Relaxed structures: Fm-3m LiI(100) on Fm-3m PbS(100)

1 cell of LiI(100) on 1 of PbS(100), with [01-1] along [011]; the film is strained by −0.4% and −0.4% in the plane and +0.5% along its normal. The learned potential PET-MAD placed the film on the substrate, for up to three pairs of terminations. DFT then relaxed up to 6 Å on each side of the interface, with the rest of the substrate held and the rest of the film rigid, and the same atoms of each slab alone.

The interface (7 I, 7 Li, 8 Pb and 8 S atoms), relaxed in r2SCAN+rVV10:
30
Lattice="4.2033 0 0 0 4.2033 0 0 0 56" pbc="T T F"
S 0.006 0.008 7.134
Pb 2.106 2.104 7.088
S 2.107 2.099 9.865
Pb 0.003 4.201 9.909
S 0 0 13.018
Pb 2.102 2.102 13.018
Pb 0 0 15.99
S 2.102 2.102 15.99
S 0 0 18.962
Pb 2.102 2.102 18.962
Pb 0 0 21.934
S 2.102 2.102 21.934
Pb 2.1 2.1 24.931
S 0 4.199 24.901
Pb 4.2 4.199 27.789
S 2.099 2.087 27.929
Li 2.096 2.08 30.506
I 4.195 4.179 31.026
I 2.09 2.077 33.968
Li 4.193 4.182 34.058
Li 2.089 2.075 36.97
I 4.19 4.177 36.97
I 2.089 2.075 39.971
Li 4.19 4.177 39.971
Li 2.089 2.075 42.971
I 4.19 4.177 42.971
I 2.093 2.074 45.896
Li 0 4.184 46.031
Li 2.093 2.076 48.694
I 4.194 4.173 48.965

The strained slab of Fm-3m LiI(100) alone (7 I and 7 Li atoms), relaxed in r2SCAN+rVV10:
14
Lattice="4.2033 0 0 0 4.2033 0 0 0 32" pbc="T T F"
I 4.193 4.169 7.007
Li 2.09 2.07 7.277
Li 4.187 4.174 9.942
I 2.087 2.07 10.075
Li 2.086 2.072 12.999
I 4.187 4.174 12.999
I 2.086 2.072 15.999
Li 4.187 4.174 15.999
Li 2.086 2.072 19
I 4.187 4.174 19
I 2.09 2.07 21.925
Li 4.201 4.18 22.06
Li 2.09 2.073 24.722
I 4.191 4.169 24.993
